Relaxed structures: In0.625Al0.375P/GaAs0.9375Sb0.0625 on GaAs(001)

Each layer is strained to the substrate's lattice, and an alloy is one quasirandom cell.

A superlattice of the two layers (Al7As23Ga24In17P24Sb), relaxed in r2SCAN:
96
Lattice="7.9917 0 0 0 7.9917 0 0 0 34.4961" pbc="T T T"
In 0.012 4.013 0.719
Al 3.985 3.998 0.669
In 0.013 7.973 0.729
In 3.984 7.989 0.693
P 2.123 4.002 2.119
P 5.871 4.002 2.076
P 5.985 7.986 2.21
P 2.009 7.986 2.253
In 2.041 2.038 3.72
In 5.954 2.039 3.661
In 2.046 5.955 3.732
In 5.95 5.954 3.673
P 7.966 2.112 5.168
P 7.966 5.88 5.172
P 4.028 2 5.29
P 4.028 5.993 5.302
Al 4.037 0.003 6.587
In 7.939 0.002 6.574
Al 4.034 3.994 6.58
Al 7.948 3.995 6.57
P 1.995 3.995 7.777
P 2.102 0.002 7.894
P 5.989 3.995 7.967
P 5.875 0.002 8.083
In 2.038 2.038 9.355
Al 5.959 2.033 9.354
In 2.039 5.955 9.352
Al 5.958 5.96 9.353
P 7.892 2.002 10.692
P 7.892 5.992 10.689
P 4.103 2.118 10.823
P 4.103 5.876 10.822
In 4.035 0.001 12.222
In 7.952 0 12.214
In 7.952 3.998 12.224
Al 4.035 3.996 12.256
P 2.09 3.996 13.607
P 1.994 0.001 13.692
P 5.899 3.997 13.696
P 5.998 0 13.781
In 2.013 2.021 15.192
In 2.014 5.972 15.191
In 5.982 2.021 15.256
In 5.981 5.972 15.256
P 0.019 5.978 16.749
P 0.019 2.015 16.753
P 3.979 2.003 16.779
P 3.979 5.989 16.775
Ga 0.01 7.991 18.037
Ga 0.009 3.998 18.064
Ga 3.987 3.998 18.07
Ga 3.988 7.989 18.058
As 5.997 7.988 19.449
As 1.999 4 19.479
As 5.993 4 19.461
As 1.996 7.988 19.466
Ga 2.005 1.996 20.865
Ga 5.986 1.996 20.853
Ga 1.997 5.997 20.88
Ga 5.995 5.996 20.87
As 7.989 1.996 22.239
As 3.998 1.996 22.282
As 3.999 5.996 22.287
As 7.989 5.995 22.284
Ga 3.997 0.001 23.696
Ga 7.99 0.025 23.66
Ga 3.997 3.995 23.696
Ga 7.99 3.971 23.658
As 1.978 0.02 25.082
As 6.014 0.02 25.084
As 1.976 3.975 25.084
As 6.015 3.975 25.087
Ga 1.906 5.996 26.449
Ga 6.087 5.996 26.45
Ga 1.991 1.996 26.533
Ga 6.001 1.996 26.533
As 3.996 1.996 27.942
Sb 3.997 5.994 27.943
As -0.001 1.991 27.956
As 0 6.001 27.954
Ga 7.99 0.005 29.391
Ga 3.997 0.091 29.44
Ga 3.997 3.903 29.437
Ga 7.991 3.991 29.36
As 1.998 0.02 30.824
As 5.994 0.02 30.831
As 1.981 3.972 30.797
As 6.011 3.972 30.803
Ga 1.99 2.008 32.241
Ga 2.018 5.98 32.195
Ga 5.975 5.98 32.205
Ga 6.001 2.008 32.252
As 0.005 1.994 33.622
As 3.99 2.087 33.65
As 3.99 5.905 33.639
As 0.006 5.996 33.561
